Relaxed surfaces of Zr5Te6 (P-3m1)

Miller indices refer to the conventional cell with roughly a = 11.8 Å, c = 7.1 Å. A slab's termination, or an adsorbate's site, needn't be the most stable one. Unless it was free, the lattice is the bulk crystal's, which may come from another functional.

A (10-10) slab with H added as an adsorbate (1 H, 18 Te and 15 Zr atoms), relaxed in RPBE with the first 19 atoms held:
34
Lattice="7.2147 0 0 0 11.8992 0 0 0 24.234" pbc="T T F"
Te 5.496 1.982 6.216
Te 5.496 9.917 6.216
Te 5.198 5.95 6.283
Zr 3.714 3.596 7.632
Zr 3.714 8.304 7.632
Zr 3.837 0 7.772
Zr 6.958 4.129 7.846
Zr 6.958 7.77 7.846
Te 1.94 5.95 8.284
Te 1.615 1.852 8.414
Te 1.615 10.047 8.414
Te 5.779 0 9.77
Te 5.107 4.118 10.003
Te 5.107 7.781 10.003
Zr 3.607 1.647 10.867
Zr 0 2.414 10.867
Zr 0 5.95 10.867
Zr 0 9.485 10.867
Zr 3.607 10.252 10.867
Te 2.103 7.771 11.743
Te 1.438 0.002 11.979
Te 2.055 4.051 11.976
Te 5.551 1.806 13.208
Te 5.255 6.049 13.25
Te 5.554 10.02 13.308
Zr 0.252 7.781 13.906
Zr 3.367 11.875 13.988
Zr 0.002 4.146 14.09
Zr 3.449 8.281 14.151
Zr 3.703 3.646 14.351
H 5.515 3.922 15.349
Te 1.956 5.948 15.51
Te 1.678 9.946 15.535
Te 1.804 1.99 15.585

A (10-10) slab with Cl added as an adsorbate (1 Cl, 18 Te and 15 Zr atoms), relaxed in RPBE with the first 19 atoms held:
34
Lattice="7.2147 0 0 0 11.8992 0 0 0 24.234" pbc="T T F"
Te 5.496 1.982 6.216
Te 5.496 9.917 6.216
Te 5.198 5.95 6.283
Zr 3.714 3.596 7.632
Zr 3.714 8.304 7.632
Zr 3.837 0 7.772
Zr 6.958 4.129 7.846
Zr 6.958 7.77 7.846
Te 1.94 5.95 8.284
Te 1.615 1.852 8.414
Te 1.615 10.047 8.414
Te 5.779 0 9.77
Te 5.107 4.118 10.003
Te 5.107 7.781 10.003
Zr 3.607 1.647 10.867
Zr 0 2.414 10.867
Zr 0 5.95 10.867
Zr 0 9.485 10.867
Zr 3.607 10.252 10.867
Te 2.105 7.768 11.737
Te 1.437 0.005 11.981
Te 2.061 4.058 11.989
Te 5.502 1.882 13.221
Te 5.271 6.027 13.243
Te 5.579 10.044 13.313
Zr 0.25 7.784 13.897
Zr 3.381 11.873 13.977
Zr 0.072 4.152 14.12
Zr 3.475 8.29 14.126
Zr 3.628 3.679 14.487
Te 1.953 6.009 15.532
Te 1.7 9.939 15.524
Te 1.737 1.932 15.557
Cl 5.516 3.966 16.222

A (10-10) slab with Cl added as an adsorbate (1 Cl, 18 Te and 15 Zr atoms), relaxed in RPBE with the first 19 atoms held:
34
Lattice="7.2147 0 0 0 11.8992 0 0 0 24.234" pbc="T T F"
Te 5.496 1.982 6.216
Te 5.496 9.917 6.216
Te 5.198 5.95 6.283
Zr 3.714 3.596 7.632
Zr 3.714 8.304 7.632
Zr 3.837 0 7.772
Zr 6.958 4.129 7.846
Zr 6.958 7.77 7.846
Te 1.94 5.95 8.284
Te 1.615 1.852 8.414
Te 1.615 10.047 8.414
Te 5.779 0 9.77
Te 5.107 4.118 10.003
Te 5.107 7.781 10.003
Zr 3.607 1.647 10.867
Zr 0 2.414 10.867
Zr 0 5.95 10.867
Zr 0 9.485 10.867
Zr 3.607 10.252 10.867
Te 2.109 4.117 11.746
Te 2.109 7.782 11.744
Te 1.5 0 12.082
Te 5.536 1.878 13.269
Te 5.538 10.027 13.269
Te 5.205 5.953 13.494
Zr 0.209 4.144 13.869
Zr 0.21 7.761 13.868
Zr 3.43 3.601 14.167
Zr 3.43 8.306 14.163
Zr 3.467 0.001 14.347
Te 1.553 2.06 15.531
Te 1.959 5.953 15.463
Te 1.553 9.843 15.533
Cl 4.605 0.005 16.484

A (10-10) slab (18 Te and 15 Zr atoms), relaxed in RPBE with the first 19 atoms held:
33
Lattice="7.2147 0 0 0 11.8992 0 0 0 24.234" pbc="T T F"
Te 5.496 1.982 6.216
Te 5.496 9.917 6.216
Te 5.198 5.95 6.283
Zr 3.714 3.596 7.632
Zr 3.714 8.304 7.632
Zr 3.837 0 7.772
Zr 6.958 4.129 7.846
Zr 6.958 7.77 7.846
Te 1.94 5.95 8.284
Te 1.615 1.852 8.414
Te 1.615 10.047 8.414
Te 5.779 0 9.77
Te 5.107 4.118 10.003
Te 5.107 7.781 10.003
Zr 3.607 1.647 10.867
Zr 0 2.414 10.867
Zr 0 5.95 10.867
Zr 0 9.485 10.867
Zr 3.607 10.252 10.867
Te 2.109 4.121 11.727
Te 2.109 7.783 11.734
Te 1.435 0.001 11.968
Te 5.599 1.855 13.321
Te 5.604 10.046 13.324
Te 5.281 5.949 13.456
Zr 0.259 4.128 13.893
Zr 0.258 7.773 13.895
Zr 3.386 11.892 13.96
Zr 3.497 3.601 14.102
Zr 3.507 8.299 14.102
Te 1.731 1.98 15.525
Te 2.022 5.95 15.452
Te 1.728 9.919 15.518

A (10-10) slab with N added as an adsorbate (1 N, 18 Te and 15 Zr atoms), relaxed in RPBE with the first 19 atoms held:
34
Lattice="7.2147 0 0 0 11.8992 0 0 0 24.234" pbc="T T F"
Te 5.496 1.982 6.216
Te 5.496 9.917 6.216
Te 5.198 5.95 6.283
Zr 3.714 3.596 7.632
Zr 3.714 8.304 7.632
Zr 3.837 0 7.772
Zr 6.958 4.129 7.846
Zr 6.958 7.77 7.846
Te 1.94 5.95 8.284
Te 1.615 1.852 8.414
Te 1.615 10.047 8.414
Te 5.779 0 9.77
Te 5.107 4.118 10.003
Te 5.107 7.781 10.003
Zr 3.607 1.647 10.867
Zr 0 2.414 10.867
Zr 0 5.95 10.867
Zr 0 9.485 10.867
Zr 3.607 10.252 10.867
Te 2.117 7.744 11.755
Te 1.434 0.006 12.007
Te 1.92 4.007 12.209
Te 5.402 1.947 13.266
Te 5.446 5.983 13.329
Te 5.559 10.003 13.331
Zr 0.342 7.885 13.977
Zr 3.387 11.79 13.997
Zr 3.462 8.183 14.194
Zr 7.2 3.983 14.802
Zr 3.968 3.908 14.977
Te 1.725 9.963 15.563
Te 2.011 1.922 15.794
Te 1.957 6.074 15.793
N 5.64 3.924 15.954
